Relaxed point defects in LaIr2Si2 (P4/nmm)

Each is one defect in a periodic cell, named by the atoms that it adds and removes. Nearby atoms may have rearranged, and its site needn't be the most stable one. Unless it was free, the lattice is the bulk crystal's, which may come from another functional.

One interstitial H atom (HIr8La4Si8), relaxed in r2SCAN with the lattice free:
21
Lattice="-4.2251 -4.2054 0.0058 0 8.4108 -0.0116 0 -21.0132 -9.9549" pbc="T T T"
Ir -3.204 -22.128 -9.918
Ir -1.083 -20.015 -9.925
Ir -3.204 -17.908 -9.931
Ir -1.1 -15.81 -9.931
Si -1.091 -17.91 -8.661
Si -1.092 -13.704 -8.667
La -3.204 -15.822 -7.367
La -3.204 -11.582 -7.401
Ir -1.084 -13.716 -6.197
Ir -1.099 -9.511 -6.203
Si -3.204 -13.665 -5.07
Si -1.103 -3.201 -4.955
Si -3.204 -9.508 -4.944
Si -1.08 -7.406 -4.95
Ir -3.204 -7.385 -3.7
Ir -3.204 -3.214 -3.719
H -3.204 -5.733 -3.354
La -1.03 -5.289 -2.516
La -1.153 -1.083 -2.522
Si -3.204 -3.219 -1.252
Si -3.204 0.997 -1.198
